Relaxed crystal structures

Sc6CoCu5 (Immm), relaxed in r2SCAN:
{"group": "Immm", "cell": {"a": 4.551, "b": 6.465, "c": 13.666}, "sites": [["Sc", "4g", 0, 0.2443, 0], ["Sc", "8l", 0, 0.2532, 0.3356], ["Co", "2b", 0, 0.5, 0.5], ["Cu", "2c", 0.5, 0.5, 0], ["Cu", "4i", 0, 0, 0.1645], ["Cu", "4j", 0.5, 0, 0.3343]]}

Fe5AlSi4 (P4/mmm), relaxed in r2SCAN:
{"group": "P4/mmm", "cell": {"a": 2.743, "c": 13.763}, "sites": [["Fe", "1a", 0, 0, 0], ["Fe", "2g", 0, 0, 0.1958], ["Fe", "2g", 0, 0, 0.3905], ["Al", "1d", 0.5, 0.5, 0.5], ["Si", "2h", 0.5, 0.5, 0.0995], ["Si", "2h", 0.5, 0.5, 0.2997]]}

Hf6Fe5Ir (Cmmm), relaxed in r2SCAN:
{"group": "Cmmm", "cell": {"a": 4.465, "b": 13.388, "c": 6.37}, "sites": [["Hf", "4k", 0, 0, 0.2439], ["Hf", "8n", 0, 0.3308, 0.2472], ["Fe", "2b", 0.5, 0, 0], ["Fe", "4i", 0, 0.166, 0], ["Fe", "4j", 0, 0.1664, 0.5], ["Ir", "2c", 0.5, 0, 0.5]]}
